Relaxed structures from a DFT study of HCOOH adsorbed on bare bixbyite Y2O3(111)

They can include metastable forms and reference structures, such as a clean host or a free molecule. Learned potentials proposed many of the starting structures, and made any amorphous part.

A slab (CH2O74Y48), relaxed in r2SCAN+rVV10 with the first 40 atoms held:
125
Lattice="14.9658 0 0 -7.4829 12.9608 0 0 0 25" pbc="T T F"
O -0.028 6.558 5
O -1.793 9.699 5
O 1.81 9.658 5.001
O 3.585 6.307 5.317
O -3.818 6.697 5.316
O 0.222 12.912 5.317
O 9.199 3.11 5.449
O 7.665 6.412 5.45
O 10.955 0.029 5.457
O 5.573 3.434 5.451
O 2.027 3.454 5.459
O 9.457 9.473 5.458
Y 7.277 2.026 5.811
Y 9.565 5.29 5.811
Y 5.596 5.64 5.811
Y -0.003 8.639 5.75
Y -1.866 5.791 5.893
Y 3.393 8.45 5.894
Y -1.538 11.675 5.894
Y 11.103 2.109 6.04
Y 3.754 2.286 6.041
Y 1.62 5.535 6.039
Y 7.582 8.562 6.041
Y -3.504 8.785 6.039
Y 1.873 11.597 6.039
Y 0.318 2.337 6.259
Y -5.621 11.512 6.259
Y 5.294 12.068 6.259
O 1.976 0.774 6.368
O 13.301 1.325 6.368
O 7.161 10.857 6.368
O 5.379 0.816 6.641
O 11.563 4.25 6.64
O 5.496 7.889 6.642
O -0.355 4.382 6.806
O 3.86 10.463 6.805
O -3.515 11.072 6.805
O -1.696 7.598 7.076
O 1.743 7.694 7.076
O -0.058 10.624 7.076
O 7.55 2.279 7.979
O 5.681 5.269 7.976
O 9.206 5.399 7.98
O 10.996 1.899 8.213
O 3.626 2.48 8.215
O 7.82 8.573 8.213
O 0.287 2.117 8.441
O 2.01 5.122 8.359
O -4.05 8.644 8.364
O -5.803 11.648 8.44
O 2.032 12.136 8.355
O 5.507 12.161 8.438
Y 2.133 0.876 8.838
Y 5.574 1.334 8.809
Y 13.134 1.414 8.814
Y 11.005 4.166 8.817
Y 5.848 7.455 8.807
Y 7.172 10.667 8.831
Y -0.002 4.345 9.026
Y 7.475 4.315 9.018
Y -3.742 10.786 9.021
Y 3.736 10.801 9.013
Y 9.106 1.177 9.223
Y 3.947 4.474 9.225
Y 1.832 7.231 9.195
Y 9.382 7.292 9.218
Y -2.131 7.733 9.221
Y 0.302 10.923 9.2
O -0.269 6.532 9.58
O 1.979 9.453 9.591
O -1.688 9.944 9.601
O -2.015 3.509 9.689
O 5.444 9.466 9.674
O -3.445 12.939 9.682
O 7.14 0.061 9.82
O 3.977 6.73 9.822
O 11.319 6.14 9.861
O 9.276 3.354 10.05
O 5.748 3.233 10.059
O 7.4 6.356 10.054
O 13.215 0.941 10.952
O 1.685 1.051 10.965
O 7.536 10.975 10.959
O -3.978 10.509 11.238
O 3.619 11.141 11.227
O 0.295 4.271 11.269
O 9.46 0.744 11.398
O 3.375 4.382 11.393
O 9.556 7.838 11.396
O 1.693 7.334 11.607
O -1.975 7.826 11.601
O 0.311 10.733 11.663
Y 2.187 9.539 11.773
Y -1.865 10.058 11.78
Y -1.611 3.028 11.944
Y -0.233 6.361 11.854
Y 7.373 0.065 11.992
Y 3.851 6.527 11.994
Y 5.599 9.999 11.99
Y -3.983 12.81 11.993
Y 11.557 0.181 12.141
Y 11.116 6.462 12.053
Y 1.85 2.854 12.16
Y 9.356 2.999 12.214
Y 5.386 3.339 12.225
Y 7.645 6.606 12.222
Y 9.007 9.928 12.153
Y 7.483 12.944 12.282
O 9.351 5.206 12.54
O 7.288 2.22 12.577
O 5.746 5.515 12.585
O 4.008 8.607 12.568
O -1.984 12.11 12.567
O 3.799 1.938 12.722
O 11.384 2.34 12.697
O 7.244 8.687 12.716
O -2.091 5.119 12.781
O -0.001 2.059 13.026
O -5.696 11.901 13.038
O 5.663 11.94 13.029
C -1.786 5.653 14.059
O -0.658 6.319 14.086
O -2.977 6.593 14.301
H -1.906 4.875 14.828
H -2.613 7.285 14.861

A slab (CH2O74Y48), relaxed in r2SCAN+rVV10 with the first 40 atoms held:
125
Lattice="14.9658 0 0 -7.4829 12.9608 0 0 0 25" pbc="T T F"
O -0.028 6.558 5
O -1.793 9.699 5
O 1.81 9.658 5.001
O 3.585 6.307 5.317
O -3.818 6.697 5.316
O 0.222 12.912 5.317
O 9.199 3.11 5.449
O 7.665 6.412 5.45
O 10.955 0.029 5.457
O 5.573 3.434 5.451
O 2.027 3.454 5.459
O 9.457 9.473 5.458
Y 7.277 2.026 5.811
Y 9.565 5.29 5.811
Y 5.596 5.64 5.811
Y -0.003 8.639 5.75
Y -1.866 5.791 5.893
Y 3.393 8.45 5.894
Y -1.538 11.675 5.894
Y 11.103 2.109 6.04
Y 3.754 2.286 6.041
Y 1.62 5.535 6.039
Y 7.582 8.562 6.041
Y -3.504 8.785 6.039
Y 1.873 11.597 6.039
Y 0.318 2.337 6.259
Y -5.621 11.512 6.259
Y 5.294 12.068 6.259
O 1.976 0.774 6.368
O 13.301 1.325 6.368
O 7.161 10.857 6.368
O 5.379 0.816 6.641
O 11.563 4.25 6.64
O 5.496 7.889 6.642
O -0.355 4.382 6.806
O 3.86 10.463 6.805
O -3.515 11.072 6.805
O -1.696 7.598 7.076
O 1.743 7.694 7.076
O -0.058 10.624 7.076
O 7.566 2.274 7.973
O 5.705 5.279 7.968
O 9.22 5.406 7.978
O 10.997 1.901 8.212
O 3.629 2.468 8.207
O 7.815 8.576 8.215
O 1.998 5.123 8.348
O 0.282 2.116 8.443
O -4.042 8.645 8.365
O -5.8 11.655 8.448
O 2.034 12.139 8.356
O 5.508 12.164 8.437
Y 5.58 1.33 8.806
Y 13.136 1.412 8.81
Y 11.006 4.155 8.803
Y 5.823 7.449 8.828
Y 7.172 10.67 8.835
Y 2.132 0.893 8.875
Y 0.005 4.341 9.029
Y 7.478 4.314 9.01
Y -3.744 10.796 9.025
Y 3.74 10.802 9.014
Y 9.108 1.176 9.225
Y 3.955 4.473 9.188
Y 1.837 7.229 9.205
Y 9.365 7.303 9.198
Y -2.117 7.746 9.204
Y 0.308 10.921 9.201
O -0.29 6.525 9.613
O 1.985 9.461 9.576
O -1.682 9.925 9.616
O -2.02 3.51 9.685
O 5.447 9.471 9.678
O -3.44 12.941 9.694
O 7.148 0.057 9.823
O 11.332 6.141 9.848
O 3.954 6.712 9.841
O 5.784 3.219 10.032
O 9.288 3.364 10.057
O 7.409 6.356 10.051
O 13.225 0.943 10.953
O 1.702 1.093 11.004
O 7.539 10.974 10.963
O -3.973 10.508 11.24
O 3.63 11.133 11.234
O 0.267 4.274 11.273
O 3.422 4.293 11.275
O 9.475 0.747 11.401
O 9.568 7.827 11.383
O 1.641 7.364 11.555
O -1.993 7.807 11.718
O 0.315 10.729 11.668
Y 2.196 9.521 11.762
Y -1.866 10.07 11.794
Y -1.597 3.012 11.929
Y -0.235 6.336 11.873
Y 7.383 0.062 11.994
Y 11.115 6.429 11.959
Y 5.594 9.972 11.996
Y -3.986 12.84 12.007
Y 11.573 0.171 12.145
Y 3.736 6.419 12.082
Y 9.011 9.933 12.147
Y 9.364 2.992 12.216
Y 5.39 3.331 12.198
Y 7.624 6.597 12.22
Y 0.021 0.002 12.286
Y 1.889 2.951 12.257
O 7.305 2.217 12.574
O 9.376 5.217 12.587
O 5.731 5.501 12.565
O 3.999 8.551 12.552
O -1.978 12.115 12.568
O 11.397 2.344 12.711
O 7.259 8.677 12.72
O 3.814 1.944 12.759
O -2.11 5.143 12.842
O -0.005 2.079 13.047
O -5.691 11.899 13.043
O 5.676 11.931 13.026
O 2.297 5.153 13.69
H -2.074 5.006 13.795
O 0.376 6.191 14.173
C 1.446 5.638 14.498
H 1.675 5.559 15.575

A slab (CH2O74Y48), relaxed in r2SCAN+rVV10 with the first 40 atoms held:
125
Lattice="14.9658 0 0 -7.4829 12.9608 0 0 0 25" pbc="T T F"
O -0.028 6.558 5
O -1.793 9.699 5
O 1.81 9.658 5.001
O 3.585 6.307 5.317
O -3.818 6.697 5.316
O 0.222 12.912 5.317
O 9.199 3.11 5.449
O 7.665 6.412 5.45
O 10.955 0.029 5.457
O 5.573 3.434 5.451
O 2.027 3.454 5.459
O 9.457 9.473 5.458
Y 7.277 2.026 5.811
Y 9.565 5.29 5.811
Y 5.596 5.64 5.811
Y -0.003 8.639 5.75
Y -1.866 5.791 5.893
Y 3.393 8.45 5.894
Y -1.538 11.675 5.894
Y 11.103 2.109 6.04
Y 3.754 2.286 6.041
Y 1.62 5.535 6.039
Y 7.582 8.562 6.041
Y -3.504 8.785 6.039
Y 1.873 11.597 6.039
Y 0.318 2.337 6.259
Y -5.621 11.512 6.259
Y 5.294 12.068 6.259
O 1.976 0.774 6.368
O 13.301 1.325 6.368
O 7.161 10.857 6.368
O 5.379 0.816 6.641
O 11.563 4.25 6.64
O 5.496 7.889 6.642
O -0.355 4.382 6.806
O 3.86 10.463 6.805
O -3.515 11.072 6.805
O -1.696 7.598 7.076
O 1.743 7.694 7.076
O -0.058 10.624 7.076
O 7.554 2.274 7.976
O 5.68 5.274 7.976
O 9.209 5.395 7.974
O 10.99 1.902 8.215
O 3.628 2.483 8.213
O 7.816 8.582 8.218
O 2.023 5.119 8.348
O 0.289 2.099 8.437
O -4.051 8.657 8.357
O -5.806 11.66 8.437
O 2.02 12.128 8.368
O 5.508 12.157 8.447
Y 2.134 0.875 8.81
Y 5.588 1.344 8.8
Y 13.119 1.42 8.814
Y 11.013 4.185 8.829
Y 5.859 7.461 8.811
Y 7.185 10.672 8.867
Y 0.007 4.316 9.006
Y 7.483 4.317 9.006
Y -3.751 10.782 9.027
Y 3.724 10.801 9.019
Y 9.105 1.177 9.228
Y 3.955 4.479 9.225
Y 1.837 7.223 9.193
Y 9.392 7.29 9.219
Y -2.128 7.753 9.206
Y 0.265 10.914 9.22
O -0.26 6.498 9.549
O 1.953 9.444 9.602
O -1.731 9.97 9.64
O -2.01 3.509 9.675
O 5.45 9.476 9.692
O -3.436 12.957 9.672
O 7.133 0.062 9.831
O 3.978 6.739 9.823
O 11.321 6.171 9.859
O 7.404 6.337 10.045
O 5.755 3.234 10.053
O 9.275 3.365 10.055
O 13.18 0.947 10.95
O 1.682 1.002 10.957
O 7.586 10.995 11.016
O 0.346 4.232 11.216
O 3.596 11.137 11.235
O -4.048 10.597 11.257
O 9.45 0.749 11.398
O 3.39 4.383 11.396
O 9.541 7.841 11.359
O -1.87 7.822 11.477
Y -0.302 6.296 11.741
O 1.677 7.302 11.653
O 0.272 10.715 11.713
Y 2.155 9.525 11.782
Y -1.956 10.017 11.878
Y -3.927 12.849 11.902
Y 7.376 0.055 11.999
Y -1.659 3.144 11.988
Y 3.863 6.535 11.993
Y 5.585 9.999 11.99
Y 11.523 0.195 12.146
Y 1.845 2.839 12.124
Y -3.712 6.508 12.087
Y 14.863 0.039 12.175
Y 9.362 3.034 12.223
Y 5.398 3.345 12.218
Y 7.683 6.578 12.209
Y 9.031 9.793 12.228
O 7.293 2.226 12.586
O -2.03 5.218 12.576
O 9.43 5.241 12.584
O 5.761 5.508 12.587
O 3.988 8.616 12.586
O -2.005 12.133 12.575
O 3.803 1.929 12.702
O 11.362 2.337 12.717
O 7.196 8.641 12.658
O -0.003 2.073 13.006
O 5.654 11.96 13.025
O -5.712 12.012 13.208
O -3.211 8.66 13.64
H -5.618 11.962 14.163
O -5.138 9.448 14.451
C -3.959 9.078 14.582
H -3.519 9.107 15.595

A slab (CH2O74Y48), relaxed in r2SCAN+rVV10 with the first 40 atoms held:
125
Lattice="14.9658 0 0 -7.4829 12.9608 0 0 0 25" pbc="T T F"
O -0.028 6.558 5
O -1.793 9.699 5
O 1.81 9.658 5.001
O 3.585 6.307 5.317
O -3.818 6.697 5.316
O 0.222 12.912 5.317
O 9.199 3.11 5.449
O 7.665 6.412 5.45
O 10.955 0.029 5.457
O 5.573 3.434 5.451
O 2.027 3.454 5.459
O 9.457 9.473 5.458
Y 7.277 2.026 5.811
Y 9.565 5.29 5.811
Y 5.596 5.64 5.811
Y -0.003 8.639 5.75
Y -1.866 5.791 5.893
Y 3.393 8.45 5.894
Y -1.538 11.675 5.894
Y 11.103 2.109 6.04
Y 3.754 2.286 6.041
Y 1.62 5.535 6.039
Y 7.582 8.562 6.041
Y -3.504 8.785 6.039
Y 1.873 11.597 6.039
Y 0.318 2.337 6.259
Y -5.621 11.512 6.259
Y 5.294 12.068 6.259
O 1.976 0.774 6.368
O 13.301 1.325 6.368
O 7.161 10.857 6.368
O 5.379 0.816 6.641
O 11.563 4.25 6.64
O 5.496 7.889 6.642
O -0.355 4.382 6.806
O 3.86 10.463 6.805
O -3.515 11.072 6.805
O -1.696 7.598 7.076
O 1.743 7.694 7.076
O -0.058 10.624 7.076
O 7.545 2.291 7.972
O 5.674 5.278 7.974
O 9.208 5.404 7.974
O 11 1.896 8.216
O 3.623 2.486 8.21
O 7.818 8.573 8.212
O 0.28 2.104 8.445
O 1.999 5.133 8.361
O -4.054 8.652 8.353
O -5.81 11.651 8.438
O 2.041 12.135 8.358
O 5.512 12.15 8.437
Y 2.143 0.882 8.812
Y 5.596 1.325 8.826
Y 11.011 4.155 8.809
Y 5.85 7.443 8.799
Y 7.172 10.668 8.812
Y 13.122 1.394 8.868
Y -0.005 4.319 9.02
Y 7.477 4.317 9.008
Y -3.742 10.797 9.012
Y 3.732 10.816 9.018
Y 9.09 1.18 9.222
Y 3.945 4.476 9.215
Y 1.825 7.241 9.204
Y 9.384 7.295 9.222
Y -2.143 7.763 9.198
Y 0.297 10.946 9.219
O -0.294 6.531 9.599
O 2.002 9.454 9.616
O -1.701 9.945 9.579
O -2.013 3.492 9.697
O 5.45 9.452 9.671
O -3.452 12.946 9.672
O 7.157 0.063 9.834
O 11.334 6.149 9.821
O 3.963 6.742 9.818
O 5.744 3.245 10.043
O 9.272 3.383 10.043
O 7.405 6.357 10.052
O 1.69 1.064 10.946
O 13.194 0.882 11.015
O 7.5 10.994 10.957
O 0.349 4.264 11.234
O -3.987 10.529 11.22
O 3.688 11.14 11.252
O 9.486 0.785 11.355
O 3.39 4.393 11.384
O 9.577 7.83 11.391
O 0.296 10.696 11.597
O 1.658 7.334 11.684
O -1.99 7.861 11.661
Y -0.324 6.312 11.778
Y 2.185 9.561 11.798
Y -1.862 10.089 11.763
Y 5.604 9.927 11.906
Y -1.636 3.105 11.997
Y 11.209 6.357 11.992
Y 3.845 6.52 11.987
Y -3.957 12.822 11.979
Y 7.44 0.045 12.139
Y 1.873 2.873 12.142
Y 9.015 9.937 12.123
Y 0.064 0.058 12.183
Y 11.42 0.218 12.225
Y 9.343 3.025 12.209
Y 5.405 3.347 12.212
Y 7.681 6.609 12.216
O 7.292 2.251 12.549
O -1.984 12.122 12.544
O -2.03 5.187 12.579
O 9.38 5.223 12.588
O 5.757 5.532 12.577
O 4.029 8.601 12.56
O 3.809 1.949 12.709
O 11.361 2.377 12.695
O 7.248 8.695 12.701
O 0.033 2.075 13.028
O -5.702 11.919 13.004
O 5.768 11.888 13.198
H 5.586 11.809 14.14
O 0.962 12.451 14.154
O 3.192 12.395 14.301
C 2.036 12.352 14.789
H 1.961 12.201 15.881
